Relaxed crystal structures

PrIrBr (P-3m1), relaxed in r2SCAN+D4:
{"group": "P-3m1", "cell": {"a": 4.319, "c": 10.654}, "sites": [["Pr", "2c", 0, 0, 0.1795], ["Ir", "2d", "1/3", "2/3", 0.0041], ["Br", "2d", "1/3", "2/3", 0.6457]]}

PrIrI (P-3m1), relaxed in r2SCAN+D4:
{"group": "P-3m1", "cell": {"a": 4.345, "c": 11.593}, "sites": [["Pr", "2c", 0, 0, 0.1638], ["Ir", "2d", "1/3", "2/3", 0.0025], ["I", "2d", "1/3", "2/3", 0.6506]]}

PrRhBr (P-3m1), relaxed in r2SCAN+D4:
{"group": "P-3m1", "cell": {"a": 4.309, "c": 10.553}, "sites": [["Pr", "2c", 0, 0, 0.1778], ["Rh", "2d", "1/3", "2/3", 0.0042], ["Br", "2d", "1/3", "2/3", 0.6472]]}

PrIrCl (P-3m1), relaxed in r2SCAN+D4:
{"group": "P-3m1", "cell": {"a": 4.303, "c": 9.972}, "sites": [["Pr", "2c", 0, 0, 0.1929], ["Ir", "2d", "1/3", "2/3", 0.006], ["Cl", "2d", "1/3", "2/3", 0.642]]}

PrRhI (P-3m1), relaxed in r2SCAN+D4:
{"group": "P-3m1", "cell": {"a": 4.344, "c": 11.456}, "sites": [["Pr", "2c", 0, 0, 0.1622], ["Rh", "2d", "1/3", "2/3", 0.0029], ["I", "2d", "1/3", "2/3", 0.6517]]}

PrIrI (P-3m1), relaxed in r2SCAN+rVV10:
{"group": "P-3m1", "cell": {"a": 4.337, "c": 11.484}, "sites": [["Pr", "2c", 0, 0, 0.1653], ["Ir", "2d", "1/3", "2/3", 0.0025], ["I", "2d", "1/3", "2/3", 0.6474]]}

PrIrCl (P-3m1), relaxed in r2SCAN+rVV10:
{"group": "P-3m1", "cell": {"a": 4.297, "c": 9.86}, "sites": [["Pr", "2c", 0, 0, 0.195], ["Ir", "2d", "1/3", "2/3", 0.0061], ["Cl", "2d", "1/3", "2/3", 0.6384]]}

PrIrCl (R-3m), relaxed in r2SCAN+D4:
{"group": "R-3m", "cell": {"a": 4.313, "c": 29.047}, "sites": [["Pr", "6c", 0, 0, 0.066], ["Ir", "6c", 0, 0, 0.3353], ["Cl", "6c", 0, 0, 0.2114]]}
